Relaxed point defects in SrSn2O3 (Ibca)

Each is one defect in a periodic cell, named by the atoms that it adds and removes. Nearby atoms may have rearranged, and its site needn't be the most stable one. Unless it was free, the lattice is the bulk crystal's, which may come from another functional.

One O vacancy (O23Sn16Sr8, charge +2), loosely relaxed in r2SCAN+rVV10:
47
Lattice="-2.8134 5.0799 -8.3698 2.8134 -5.0799 -8.3698 -11.2536 0 0" pbc="T T T"
O -5.302 -0.433 -15.131
O -10.934 -0.324 -15.073
O -8.103 0.42 -15.132
O -2.519 0.369 -15.001
Sn -3.722 -1.09 -13.95
Sn -9.229 -1.001 -13.982
Sn -6.436 1.016 -13.998
Sn -0.896 0.905 -13.868
Sn -6.44 -1.052 -11.174
Sn -0.804 -0.899 -11.153
Sn -3.643 1.011 -11.161
Sn -9.19 0.995 -11.117
O -5.553 -2.614 -9.969
O -0.074 -2.465 -9.968
O -8.079 -0.477 -9.971
O -2.457 -0.408 -10.035
O -10.875 0.429 -9.971
O -5.284 0.376 -10.045
O -8.371 2.525 -9.889
O -2.883 2.557 -9.89
Sr -6.985 -3.889 -8.402
Sr -1.422 -3.88 -8.386
Sr -9.894 -1.187 -8.401
Sr -4.204 -1.199 -8.387
Sr -6.993 1.179 -8.369
Sr -1.432 1.246 -8.378
Sr -9.821 3.836 -8.377
Sr -4.261 3.902 -8.368
O -2.813 -2.538 -6.879
O -11.253 2.541 -6.87
O -5.627 2.54 -6.852
O -0.338 -0.417 -6.763
O -3.138 0.435 -6.761
O -8.759 0.326 -6.702
O -5.922 -0.368 -6.632
Sn -2.003 -1.013 -5.628
Sn -10.464 1.003 -5.612
Sn -4.718 1.09 -5.58
Sn -7.545 -0.903 -5.498
Sn -4.797 -1.009 -2.791
Sn -7.635 0.9 -2.784
Sn -1.999 1.054 -2.803
Sn -10.505 -0.993 -2.747
O -3.155 -0.375 -1.674
O -5.984 0.41 -1.664
O -8.819 -0.428 -1.602
O -0.362 0.479 -1.598

One O vacancy (O23Sn16Sr8, charge +1, atomic moments summing to 0.5 μB), loosely relaxed in r2SCAN+rVV10:
47
Lattice="-2.8134 5.0799 -8.3698 2.8134 -5.0799 -8.3698 -11.2536 0 0" pbc="T T T"
O -10.926 -0.357 -15.094
O -5.305 -0.44 -15.118
O -8.103 0.424 -15.126
O -2.525 0.386 -15.063
Sn -3.683 -1.057 -13.959
Sn -9.241 -1.004 -13.982
Sn -6.436 1.013 -13.993
Sn -0.875 0.997 -13.969
Sn -0.805 -0.958 -11.152
Sn -3.631 1.021 -11.153
Sn -6.433 -1.037 -11.143
Sn -9.215 0.991 -11.112
O -8.087 -0.464 -9.971
O -2.461 -0.404 -10.031
O -10.882 0.411 -9.968
O -5.282 0.404 -10.027
O -5.583 -2.57 -9.901
O -0.044 -2.507 -9.901
O -8.402 2.524 -9.877
O -2.851 2.557 -9.877
Sr -7.004 -3.874 -8.381
Sr -1.429 -3.89 -8.384
Sr -9.876 -1.204 -8.381
Sr -4.197 -1.188 -8.384
Sr -7.007 1.19 -8.366
Sr -1.419 1.227 -8.379
Sr -9.834 3.855 -8.379
Sr -4.247 3.892 -8.365
O -2.813 -2.539 -6.88
O -11.253 2.541 -6.876
O -5.627 2.541 -6.856
O -0.337 -0.422 -6.757
O -5.916 -0.384 -6.694
O -8.768 0.359 -6.724
O -3.135 0.442 -6.747
Sn -7.565 -0.996 -5.6
Sn -2.003 -1.011 -5.623
Sn -10.453 1.006 -5.612
Sn -4.758 1.059 -5.589
Sn -4.81 -1.019 -2.783
Sn -7.635 0.96 -2.782
Sn -2.007 1.039 -2.772
Sn -10.479 -0.989 -2.741
O -3.158 -0.403 -1.657
O -5.979 0.406 -1.66
O -8.811 -0.41 -1.598
O -0.354 0.466 -1.599

One Sr vacancy (O24Sn16Sr7, charge -2), relaxed in r2SCAN+rVV10:
47
Lattice="-2.8134 5.0799 -8.3698 2.8134 -5.0799 -8.3698 -11.2536 0 0" pbc="T T T"
O -5.22 -0.452 -15.117
O -2.404 0.509 -15.123
O -10.896 -0.537 -14.94
O -8.014 0.362 -14.817
Sn -3.5 -0.98 -14.036
Sn -0.687 1.017 -13.967
Sn -9.224 -1.058 -13.87
Sn -6.311 0.957 -13.875
Sn -0.844 -1.069 -11.101
Sn -6.467 -0.995 -11.107
Sn -3.616 0.97 -11.064
Sn -9.311 1.062 -11.091
O -8.094 -0.302 -9.99
O -10.927 0.352 -9.985
O -5.297 0.421 -9.951
O 0.022 -2.595 -9.874
O -5.687 -2.514 -9.926
O -2.499 -0.494 -9.93
O -2.79 2.525 -9.861
O -8.606 2.631 -9.799
Sr -1.403 -3.884 -8.367
Sr -9.704 -1.337 -8.421
Sr -1.408 1.157 -8.371
Sr -7.041 1.349 -8.376
Sr -10.068 4.101 -8.354
Sr -4.006 4.084 -8.392
Sr -4.353 -1.327 -8.325
O -5.475 2.62 -6.965
O -2.815 -2.575 -6.874
O -11.266 2.521 -6.877
O -8.417 -2.543 -6.802
O -0.316 -0.487 -6.81
O -5.979 -0.312 -6.77
O -8.772 0.411 -6.79
O -3.143 0.364 -6.754
Sn -1.976 -1.052 -5.65
Sn -10.435 0.964 -5.674
Sn -4.783 1.063 -5.657
Sn -7.601 -1.015 -5.637
Sn -10.464 -1.041 -2.867
Sn -2.131 0.942 -2.866
Sn -7.75 1.068 -2.777
Sn -4.95 -0.957 -2.707
O -0.43 0.371 -1.908
O -8.792 -0.487 -1.811
O -3.231 -0.462 -1.614
O -6.039 0.53 -1.616

One Sr vacancy (O24Sn16Sr7, charge -1, atomic moments summing to 0.8 μB), relaxed in r2SCAN+rVV10:
47
Lattice="-2.8134 5.0799 -8.3698 2.8134 -5.0799 -8.3698 -11.2536 0 0" pbc="T T T"
O -5.215 -0.45 -15.135
O -2.388 0.516 -15.115
O -10.889 -0.524 -14.902
O -7.999 0.354 -14.832
Sn -3.503 -0.985 -14.044
Sn -9.2 -1.04 -13.862
Sn -6.301 0.946 -13.881
Sn -0.701 1.012 -13.928
Sn -0.831 -1.061 -11.097
Sn -6.464 -0.986 -11.118
Sn -3.616 0.954 -11.078
Sn -9.322 1.053 -11.105
O -5.684 -2.527 -9.962
O -8.093 -0.293 -10.008
O -10.918 0.353 -9.978
O -5.291 0.411 -9.952
O 0.035 -2.586 -9.887
O -2.491 -0.503 -9.936
O -2.767 2.538 -9.905
O -8.606 2.619 -9.842
Sr -1.401 -3.877 -8.379
Sr -9.691 -1.342 -8.41
Sr -1.415 1.156 -8.369
Sr -7.038 1.354 -8.382
Sr -10.063 4.08 -8.368
Sr -3.996 4.085 -8.387
Sr -4.373 -1.337 -8.318
O -5.467 2.619 -6.97
O -2.821 -2.584 -6.86
O -0.317 -0.478 -6.798
O -8.78 0.421 -6.758
O -11.269 2.52 -6.841
O -8.423 -2.51 -6.71
O -6 -0.313 -6.739
O -3.154 0.352 -6.748
Sn -10.453 0.956 -5.655
Sn -4.78 1.074 -5.652
Sn -1.981 -1.059 -5.644
Sn -7.608 -0.965 -5.59
Sn -10.469 -1.035 -2.879
Sn -2.14 0.94 -2.87
Sn -7.766 1.053 -2.794
Sn -4.943 -0.958 -2.735
O -0.432 0.354 -1.927
O -8.796 -0.495 -1.835
O -6.059 0.528 -1.653
O -3.242 -0.462 -1.617

One Sn vacancy (O24Sn15Sr8, charge -2), loosely relaxed in r2SCAN+rVV10:
47
Lattice="-2.8134 5.0799 -8.3698 2.8134 -5.0799 -8.3698 -11.2536 0 0" pbc="T T T"
O -8.257 0.432 -15.314
O -10.986 -0.428 -15.16
O -2.484 0.43 -15.139
Sn -3.684 -1.089 -14.109
Sn -9.175 -0.865 -14.079
Sn -0.832 0.952 -13.989
Sn -9.315 0.957 -11.073
Sn -3.641 1.035 -11.053
Sn -0.875 -1.056 -11.048
Sn -6.437 -0.79 -11.04
O -5.663 -2.429 -9.919
O -8.118 -0.384 -9.855
O -2.537 -0.417 -9.945
O -10.973 0.37 -9.924
O -8.561 2.519 -9.903
O -0.019 -2.594 -9.822
O -5.287 0.564 -9.82
O -2.753 2.562 -9.833
Sr -1.48 -4.029 -8.376
Sr -7.097 -3.827 -8.426
Sr -4.272 3.879 -8.412
Sr -9.883 3.983 -8.371
Sr -9.909 -1.21 -8.271
Sr -1.449 1.174 -8.263
Sr -4.254 -1.248 -8.236
Sr -7.116 1.439 -8.197
O -7.69 3.899 -7.359
O -2.434 -2.315 -7.159
O -11.204 2.542 -6.897
O -8.453 -2.532 -6.818
O -5.992 -0.377 -6.653
O -8.78 0.425 -6.655
O -5.355 2.478 -6.748
O -0.272 -0.324 -6.608
O -3.134 0.399 -6.627
Sn -1.942 -1.15 -5.626
Sn -7.64 -1.006 -5.556
Sn -4.741 0.97 -5.483
Sn -10.425 1.119 -5.547
Sn -4.885 -1.08 -2.821
Sn -10.468 -1 -2.799
Sn -2.058 1.012 -2.809
Sn -7.663 1.114 -2.827
O -3.174 -0.474 -1.762
O -6.002 0.428 -1.756
O -8.818 -0.315 -1.738
O -0.393 0.407 -1.687

One interstitial O atom (O25Sn16Sr8, charge -2), loosely relaxed in r2SCAN+rVV10:
49
Lattice="-2.8134 5.0799 -8.3698 2.8134 -5.0799 -8.3698 -11.2536 0 0" pbc="T T T"
O -8.132 0.442 -15.164
O -10.901 -0.508 -15.143
O -5.393 -0.526 -15.066
O -2.743 0.102 -14.678
Sn -0.94 1.168 -14.341
Sn -9.27 -0.97 -13.997
Sn -6.463 0.97 -14.012
Sn -3.844 -1.326 -13.852
Sn -0.835 -0.922 -11.176
Sn -6.443 -1.042 -11.113
Sn -9.248 1.045 -11.117
Sn -3.643 0.961 -11.096
O -0.102 -2.461 -10.006
O -8.109 -0.405 -10.026
O -2.482 -0.434 -9.957
O -5.288 0.366 -9.956
O -10.906 0.462 -9.992
O -2.86 2.511 -9.864
O -5.672 -2.552 -9.821
O -8.395 2.556 -9.84
Sr -7.231 -3.929 -8.483
Sr -9.769 -1.295 -8.36
Sr -1.39 1.204 -8.367
Sr -9.867 3.887 -8.376
Sr -4.258 3.993 -8.358
Sr -4.224 -1.278 -8.314
Sr -7.015 1.154 -8.344
Sr -1.137 -3.893 -8.205
O 1.407 -3.674 -7.984
O -7.886 -2.255 -6.963
O -2.747 -2.58 -6.859
O -11.247 2.532 -6.85
O -5.595 2.487 -6.897
O -0.287 -0.449 -6.748
O -3.056 0.383 -6.73
O -8.731 0.5 -6.7
O -5.805 -0.313 -6.646
Sn -1.932 -1.048 -5.606
Sn -7.468 -0.931 -5.552
Sn -10.407 1.008 -5.608
Sn -4.671 1.094 -5.599
Sn -10.392 -1.149 -2.863
Sn -2.032 1.045 -2.808
Sn -4.846 -0.95 -2.73
Sn -7.633 1.019 -2.722
O -0.302 0.296 -1.929
O -8.782 -0.482 -1.673
O -3.162 -0.389 -1.656
O -5.959 0.456 -1.569

One interstitial O atom (O25Sn16Sr8, charge -1, atomic moments summing to 0.8 μB), loosely relaxed in r2SCAN+rVV10:
49
Lattice="-2.8134 5.0799 -8.3698 2.8134 -5.0799 -8.3698 -11.2536 0 0" pbc="T T T"
O -8.134 0.428 -15.161
O -10.919 -0.487 -15.105
O -5.357 -0.519 -15.071
O -2.735 0.157 -14.651
Sn -0.925 1.095 -14.439
Sn -9.242 -0.985 -13.98
Sn -6.452 0.98 -14.021
Sn -3.84 -1.309 -13.829
Sn -0.805 -0.865 -11.187
Sn -6.44 -1.027 -11.104
Sn -9.227 1.043 -11.105
Sn -3.649 0.977 -11.118
O -0.096 -2.435 -10.053
O -8.101 -0.409 -9.996
O -2.468 -0.422 -10
O -5.279 0.392 -9.957
O -10.888 0.471 -9.975
O -2.84 2.518 -9.883
O -5.69 -2.528 -9.793
O -8.396 2.556 -9.847
Sr -7.215 -3.915 -8.484
Sr -9.784 -1.292 -8.362
Sr -1.395 1.204 -8.369
Sr -9.86 3.888 -8.375
Sr -4.26 3.962 -8.416
Sr -1.156 -3.887 -8.251
Sr -4.2 -1.261 -8.335
Sr -7.018 1.174 -8.338
O 1.416 -3.687 -8.035
O -2.734 -2.578 -6.874
O -5.601 2.512 -6.88
O -0.299 -0.459 -6.761
O -11.248 2.524 -6.847
O -8.012 -2.414 -6.694
O -5.858 -0.362 -6.672
O -8.732 0.438 -6.695
O -3.078 0.385 -6.741
Sn -1.946 -1.047 -5.612
Sn -10.42 0.983 -5.613
Sn -4.7 1.066 -5.615
Sn -7.479 -0.896 -5.474
Sn -10.366 -1.151 -2.862
Sn -2.018 1.049 -2.842
Sn -4.845 -0.947 -2.737
Sn -7.626 1.048 -2.7
O -0.289 0.29 -1.948
O -8.785 -0.462 -1.665
O -3.15 -0.378 -1.679
O -5.953 0.46 -1.566

One interstitial Sn atom (O24Sn17Sr8, charge +4), loosely relaxed in r2SCAN+rVV10:
49
Lattice="-2.8134 5.0799 -8.3698 2.8134 -5.0799 -8.3698 -11.2536 0 0" pbc="T T T"
O -10.997 -0.412 -15.204
O -8.111 0.367 -15.155
O -5.003 -0.019 -14.614
Sn -9.356 -1.094 -14.054
Sn -0.655 1.126 -14.082
Sn -3.793 1.621 -13.906
Sn -6.822 1.124 -13.79
Sn -4.033 -1.626 -13.527
Sn -6.495 -1.075 -11.151
Sn -0.765 -1.015 -11.241
Sn -9.252 0.933 -11.139
Sn -3.565 0.77 -11.004
O 0.113 -2.614 -10.18
O -5.648 -2.584 -9.96
O -8.102 -0.491 -10
O -10.913 0.33 -10.046
O -5.271 0.314 -10.034
O -2.937 2.422 -9.964
O -2.42 -0.601 -9.94
O -8.45 2.497 -9.924
Sr -1.526 -3.727 -8.751
Sr -7.081 -3.95 -8.508
Sr -9.873 3.863 -8.462
Sr -9.859 -1.325 -8.352
Sr -7.037 1.162 -8.412
Sr -1.346 1.227 -8.444
Sr -4.35 3.882 -8.373
Sr -4.276 -1.298 -8.305
O 0.398 -3.874 -6.984
O -8.2 -2.488 -6.896
O -11.22 2.547 -6.906
O -2.588 -2.467 -6.762
O -8.752 0.437 -6.754
O -3.143 0.488 -6.76
O -5.905 -0.354 -6.713
O -0.315 -0.326 -6.711
O -5.806 2.63 -6.744
Sn -7.564 -0.96 -5.613
Sn -1.964 -0.738 -5.616
Sn -4.802 1.04 -5.589
Sn -10.362 1.075 -5.619
Sn -10.461 -1.138 -2.856
Sn -4.873 -1.105 -2.862
Sn -1.999 0.836 -2.874
Sn -7.708 0.954 -2.869
O -0.386 0.285 -1.762
O -6.041 0.355 -1.776
O -8.817 -0.502 -1.74
O -3.223 -0.428 -1.721

One interstitial Sn atom (O24Sn17Sr8, charge +2), loosely relaxed in r2SCAN+rVV10:
49
Lattice="-2.8134 5.0799 -8.3698 2.8134 -5.0799 -8.3698 -11.2536 0 0" pbc="T T T"
O -10.967 -0.454 -15.115
O -5.375 -0.498 -15.084
O -8.166 0.379 -15.111
O -2.522 0.377 -15.15
Sn -9.31 -1.044 -14.14
Sn -3.668 -1.05 -13.979
Sn -0.91 0.998 -13.985
Sn -6.488 0.937 -13.939
Sn -8.507 -2.646 -11.832
Sn -0.902 -1.12 -11.18
Sn -9.333 0.924 -11.151
Sn -3.643 1.011 -11.172
Sn -6.335 -0.91 -11.039
O -2.549 -0.474 -10.08
O -8.089 -0.393 -9.987
O -10.966 0.282 -10.034
O -0.163 -2.679 -9.893
O -5.601 -2.521 -9.862
O -5.288 0.504 -9.933
O -8.608 2.473 -9.928
O -2.784 2.507 -9.921
Sr -7.082 -3.872 -8.407
Sr -9.901 -1.343 -8.434
Sr -1.473 1.092 -8.444
Sr -4.255 3.772 -8.368
Sr -9.921 3.866 -8.433
Sr -1.529 -3.954 -8.334
Sr -4.253 -1.203 -8.326
Sr -7.132 1.243 -8.34
O -11.322 2.469 -6.973
O -8.48 -2.589 -6.869
O -2.906 -2.593 -6.81
O -0.417 -0.529 -6.763
O -6.047 -0.436 -6.751
O -5.669 2.507 -6.85
O -8.872 0.346 -6.741
O -3.191 0.39 -6.7
Sn -10.55 0.901 -5.794
Sn -7.655 -1.085 -5.604
Sn -2.101 -1.069 -5.574
Sn -4.886 0.982 -5.597
Sn -10.469 -1.066 -2.795
Sn -4.958 -1.117 -2.811
Sn -7.676 1.02 -2.799
Sn -2.28 0.796 -2.701
O -8.858 -0.402 -1.664
O -0.461 0.329 -1.689
O -6.034 0.368 -1.702
O -3.295 -0.601 -1.586

One interstitial Sn atom (O24Sn17Sr8, charge +1, atomic moments summing to 0.6 μB), loosely relaxed in r2SCAN+rVV10:
49
Lattice="-2.8134 5.0799 -8.3698 2.8134 -5.0799 -8.3698 -11.2536 0 0" pbc="T T T"
O -8.171 0.42 -15.185
O -10.95 -0.46 -15.126
O -5.384 -0.496 -15.052
O -2.509 0.362 -15.131
Sn -9.263 -1.024 -14.175
Sn -0.889 0.979 -13.986
Sn -3.67 -1.052 -13.947
Sn -6.519 0.961 -13.95
Sn -8.513 -2.621 -11.885
Sn -0.903 -1.142 -11.174
Sn -9.319 0.922 -11.161
Sn -6.269 -0.889 -11.059
Sn -3.663 1.004 -11.142
O -2.548 -0.488 -10.073
O -10.962 0.279 -10.052
O -8.061 -0.381 -10.01
O -0.174 -2.665 -9.854
O -8.622 2.465 -9.922
O -2.771 2.51 -9.925
O -5.59 -2.523 -9.849
O -5.245 0.554 -9.827
Sr -7.127 -3.867 -8.463
Sr -9.883 -1.329 -8.461
Sr -1.474 1.083 -8.457
Sr -9.918 3.89 -8.455
Sr -4.263 3.736 -8.357
Sr -1.512 -3.969 -8.31
Sr -4.257 -1.212 -8.307
Sr -7.123 1.258 -8.342
O -11.317 2.481 -7.022
O -8.498 -2.593 -6.88
O -2.883 -2.592 -6.813
O -6.063 -0.452 -6.756
O -0.406 -0.531 -6.82
O -5.68 2.495 -6.812
O -8.876 0.349 -6.745
O -3.186 0.387 -6.676
Sn -10.57 0.909 -5.814
Sn -7.674 -1.087 -5.609
Sn -2.057 -1.074 -5.581
Sn -4.898 0.955 -5.574
Sn -4.927 -1.117 -2.777
Sn -10.504 -1.044 -2.804
Sn -7.673 1.04 -2.804
Sn -2.34 0.779 -2.707
O -8.868 -0.392 -1.689
O -0.509 0.293 -1.686
O -6.03 0.379 -1.704
O -3.337 -0.664 -1.463

O in place of one Sr atom (O25Sn16Sr7, charge -2), loosely relaxed in r2SCAN+rVV10:
48
Lattice="-2.8134 5.0799 -8.3698 2.8134 -5.0799 -8.3698 -11.2536 0 0" pbc="T T T"
O -5.253 -0.403 -15.081
O -2.431 0.546 -15.027
O -8.077 0.349 -14.798
O 0.212 -0.464 -14.511
Sn -3.548 -0.991 -14.011
Sn -6.38 1.003 -13.893
Sn -9.215 -1.071 -13.768
Sn -0.81 1.178 -13.792
Sn -3.73 1.006 -11.277
Sn -6.518 -0.97 -11.152
Sn -0.871 -0.961 -11.086
Sn -9.323 1.111 -11.079
O -3.103 2.739 -10.347
O -5.614 -2.527 -10.062
O -5.346 0.466 -10.052
O -8.106 -0.278 -9.989
O -2.539 -0.288 -10
O -10.922 0.412 -9.953
O -0.06 -2.533 -9.87
O -8.633 2.672 -9.775
O -12.63 3.764 -8.612
Sr -9.702 -1.344 -8.426
Sr -4.317 -1.241 -8.445
Sr -1.392 1.323 -8.388
Sr -7.05 1.387 -8.391
Sr -10.218 4.153 -8.403
Sr -1.397 -3.872 -8.311
Sr -3.906 4.117 -8.132
O -5.475 2.627 -6.973
O -2.887 -2.532 -6.913
O -0.33 -0.506 -6.875
O -5.936 -0.29 -6.866
O -8.435 -2.541 -6.755
O -8.748 0.39 -6.759
O -3.115 0.427 -6.834
O -11.135 2.428 -6.649
Sn -7.501 -1.019 -5.666
Sn -2.008 -1.02 -5.717
Sn -4.754 1.068 -5.709
Sn -10.43 0.793 -5.614
Sn -7.413 1.319 -3.018
Sn -2.149 0.988 -2.787
Sn -4.909 -0.944 -2.661
O -8.464 -0.438 -2.552
Sn -10.312 -0.747 -2.057
O -0.424 0.648 -1.675
O -5.999 0.595 -1.627
O -3.199 -0.414 -1.543

O in place of one Sr atom (O25Sn16Sr7, charge -3, atomic moments summing to 0.7 μB), loosely relaxed in r2SCAN+rVV10:
48
Lattice="-2.8134 5.0799 -8.3698 2.8134 -5.0799 -8.3698 -11.2536 0 0" pbc="T T T"
O -5.211 -0.403 -15.051
O -2.396 0.567 -15.033
O -8.04 0.395 -14.818
O -10.983 -0.431 -14.549
Sn -3.488 -0.981 -14.005
Sn -6.335 0.994 -13.883
Sn -9.175 -1.031 -13.781
Sn -0.787 1.179 -13.793
Sn -3.77 0.955 -11.19
Sn -6.557 -1.008 -11.137
Sn -0.88 -1.005 -11.078
Sn -9.356 1.129 -11.07
O -5.64 -2.521 -10.027
O -2.549 -0.413 -9.975
O -8.146 -0.266 -9.99
O -10.96 0.415 -9.957
O -5.398 0.382 -10.024
O -3.255 2.494 -10.008
O -0.025 -2.543 -9.851
O -8.652 2.69 -9.771
O -12.633 3.74 -8.774
Sr -10.304 4.217 -8.489
Sr -9.731 -1.294 -8.407
Sr -4.327 -1.289 -8.408
Sr -1.453 1.343 -8.412
Sr -7.03 1.418 -8.411
Sr -1.372 -3.894 -8.311
Sr -3.824 4.142 -8.189
O -5.444 2.644 -6.987
O -2.829 -2.54 -6.89
O -5.948 -0.277 -6.86
O -0.318 -0.451 -6.846
O -8.746 0.444 -6.805
O -3.117 0.398 -6.807
O -8.461 -2.499 -6.745
O -11.173 2.499 -6.713
Sn -7.541 -0.958 -5.666
Sn -1.971 -1.008 -5.691
Sn -4.756 1.082 -5.71
Sn -10.41 0.908 -5.636
Sn -7.431 1.343 -3.004
Sn -2.111 0.972 -2.789
Sn -4.931 -0.914 -2.656
O -8.39 -0.353 -2.453
Sn -10.338 -0.946 -2.3
O -0.411 0.552 -1.74
O -3.204 -0.428 -1.563
O -5.948 0.661 -1.629

O in place of one Sn atom (O25Sn15Sr8, charge -2), loosely relaxed in r2SCAN+rVV10:
48
Lattice="-2.8134 5.0799 -8.3698 2.8134 -5.0799 -8.3698 -11.2536 0 0" pbc="T T T"
O -8.318 0.695 -15.415
O -10.85 -0.35 -15.204
O -2.47 0.365 -15.127
Sn -3.653 -1.174 -14.071
Sn -9.163 -0.817 -14.053
Sn -0.823 0.919 -13.977
Sn -0.859 -1.096 -10.976
Sn -6.417 -0.733 -10.99
Sn -3.634 1.032 -11.017
Sn -9.346 0.833 -10.895
O -5.582 -2.393 -9.989
O -2.547 -0.425 -9.962
O -0.045 -2.711 -9.832
O -8.591 2.46 -9.825
O -2.694 2.549 -9.794
O -8.112 -0.511 -9.748
O -11.005 0.283 -9.739
O -5.254 0.57 -9.75
Sr -7.224 -3.6 -8.592
Sr -4.257 3.834 -8.386
Sr -9.873 4.052 -8.396
Sr -1.596 -4.099 -8.304
Sr -4.13 -1.4 -8.196
Sr -1.481 1.126 -8.14
Sr -7.122 1.363 -8.142
Sr -10.291 -1.323 -7.986
O -1.696 -1.881 -7.514
O -4.14 -3.807 -7.303
O -7.695 3.788 -7.286
O -11.2 2.685 -6.861
O -8.556 -2.541 -6.793
O -6.007 -0.482 -6.673
O -5.306 2.409 -6.704
O -8.793 0.409 -6.58
O -3.171 0.275 -6.548
O -0.25 -0.03 -6.249
Sn -1.852 -1.177 -5.624
Sn -7.66 -1.05 -5.544
Sn -4.798 0.84 -5.453
Sn -10.266 1.353 -5.428
Sn -7.614 1.107 -2.866
Sn -4.86 -1.216 -2.806
Sn -10.445 -1.006 -2.756
Sn -2.121 0.919 -2.787
O -5.957 0.34 -1.842
O -3.197 -0.549 -1.688
O -8.831 -0.234 -1.71
O -0.43 0.369 -1.68

O in place of one Sn atom (O25Sn15Sr8, charge -4), loosely relaxed in r2SCAN+rVV10:
48
Lattice="-2.8134 5.0799 -8.3698 2.8134 -5.0799 -8.3698 -11.2536 0 0" pbc="T T T"
O -2.465 0.387 -15.254
O -8.299 0.483 -15.315
O -10.977 -0.464 -15.154
Sn -3.653 -1.119 -14.179
Sn -9.156 -0.839 -14.081
Sn -0.852 0.945 -14.049
O -7.133 1.565 -11.681
Sn -6.45 -0.372 -11.242
Sn -9.305 1.047 -11.201
Sn -0.813 -1.057 -11.083
Sn -3.591 1.021 -11.06
O -2.51 -0.457 -9.997
O -8.15 -0.352 -9.972
O 0.021 -2.677 -9.899
O -11.019 0.29 -9.885
O -2.653 2.541 -9.867
O -8.776 2.579 -9.898
O -5.501 -2.569 -9.833
O -5.176 0.628 -9.748
Sr -1.47 -4.09 -8.492
Sr -7.084 -3.808 -8.517
Sr -4.218 3.809 -8.464
Sr -9.873 -1.217 -8.366
Sr -9.903 4.073 -8.403
Sr -4.249 -1.264 -8.302
Sr -1.423 1.127 -8.28
Sr -7.148 1.468 -8.33
O -7.71 3.88 -7.384
O -2.361 -2.334 -7.265
O -8.461 -2.555 -6.883
O -11.207 2.553 -6.928
O -5.363 2.447 -6.844
O -6 -0.385 -6.706
O -8.768 0.424 -6.738
O -0.237 -0.353 -6.639
O -3.112 0.357 -6.634
Sn -1.919 -1.213 -5.686
Sn -7.64 -1.009 -5.604
Sn -10.397 1.116 -5.605
Sn -4.755 0.951 -5.522
Sn -4.82 -1.358 -2.962
Sn -10.413 -1.025 -2.856
Sn -2.083 0.893 -2.869
Sn -7.587 1.159 -2.814
O -3.139 -0.638 -1.815
O -8.821 -0.351 -1.773
O -0.39 0.357 -1.749
O -5.989 0.459 -1.743

O in place of one Sn atom (O25Sn15Sr8, charge -3, atomic moments summing to 0.8 μB), loosely relaxed in r2SCAN+rVV10:
48
Lattice="-2.8134 5.0799 -8.3698 2.8134 -5.0799 -8.3698 -11.2536 0 0" pbc="T T T"
O -8.288 0.523 -15.314
O -10.967 -0.455 -15.17
O -2.463 0.347 -15.239
Sn -3.67 -1.126 -14.151
Sn -9.153 -0.812 -14.091
Sn -0.851 0.935 -14.056
O -7.147 1.702 -11.684
Sn -6.447 -0.285 -11.24
Sn -9.333 1.062 -11.204
Sn -0.847 -1.086 -11.101
Sn -3.581 1.037 -11.054
O -2.512 -0.447 -10
O -8.143 -0.296 -9.987
O 0.019 -2.687 -9.911
O -5.483 -2.552 -9.896
O -11.025 0.28 -9.945
O -8.812 2.595 -9.896
O -2.647 2.542 -9.85
O -5.181 0.666 -9.739
Sr -1.438 -4.096 -8.481
Sr -7.084 -3.788 -8.528
Sr -9.893 -1.204 -8.379
Sr -4.234 3.759 -8.427
Sr -9.905 4.093 -8.373
Sr -4.234 -1.278 -8.325
Sr -1.409 1.124 -8.281
Sr -7.157 1.462 -8.297
O -7.659 3.849 -7.42
O -2.321 -2.322 -7.296
O -8.492 -2.557 -6.899
O -11.198 2.57 -6.921
O -6.018 -0.433 -6.737
O -8.775 0.412 -6.731
O -5.35 2.389 -6.71
O -0.238 -0.331 -6.618
O -3.125 0.339 -6.635
Sn -1.903 -1.225 -5.691
Sn -7.67 -1.038 -5.62
Sn -10.391 1.132 -5.592
Sn -4.775 0.808 -5.521
Sn -4.837 -1.327 -2.857
Sn -2.055 0.905 -2.877
Sn -10.413 -1.024 -2.833
Sn -7.587 1.141 -2.845
O -3.147 -0.645 -1.847
O -8.807 -0.331 -1.773
O -5.94 0.387 -1.811
O -0.413 0.339 -1.717

Sr in place of one O atom (O23Sn16Sr9, charge +2), loosely relaxed in r2SCAN+rVV10:
48
Lattice="-2.8134 5.0799 -8.3698 2.8134 -5.0799 -8.3698 -11.2536 0 0" pbc="T T T"
O -2.338 0.711 -15.259
O -7.949 0.235 -15.211
O -10.842 -0.445 -15.113
Sn -9.172 -1.068 -14.002
Sn -0.651 1.072 -13.996
Sn -3.381 -0.461 -13.881
Sn -6.471 1.068 -13.94
Sn -9.245 1.005 -11.173
Sn -6.422 -0.999 -11.104
Sn -0.76 -0.937 -11.123
Sn -3.582 1.076 -11.095
O -8.081 -0.438 -10.038
O -2.449 -0.369 -9.997
O -5.278 0.436 -10.042
O -5.626 -2.511 -9.853
O -0.031 -2.506 -9.854
O -10.855 0.503 -9.928
O -8.396 2.548 -9.935
O -2.829 2.573 -9.777
Sr -10.085 3.757 -8.697
Sr -6.985 1.182 -8.486
Sr -7.019 -3.897 -8.392
Sr -1.46 -3.792 -8.41
Sr -9.819 -1.239 -8.367
Sr -4.234 -1.149 -8.368
Sr -1.417 1.199 -8.334
Sr -4.29 3.901 -8.322
O -8.287 -2.484 -6.874
O -2.91 -2.537 -6.893
O -0.471 -0.591 -6.795
O -11.03 2.427 -6.809
O -5.985 2.684 -6.759
O -5.982 -0.307 -6.733
O -3.201 0.486 -6.72
O -8.841 0.425 -6.6
Sr -8.439 2.655 -5.697
Sn -7.551 -1.015 -5.568
Sn -2.181 -1.038 -5.589
Sn -4.868 1.142 -5.597
Sn -10.731 0.683 -5.534
Sn -10.575 -1.009 -2.765
Sn -4.802 -0.978 -2.803
Sn -7.636 1.09 -2.774
Sn -2.043 1.044 -2.734
O -8.851 -0.343 -1.795
O -6.042 0.412 -1.656
O -3.208 -0.394 -1.602
O -0.392 0.429 -1.597
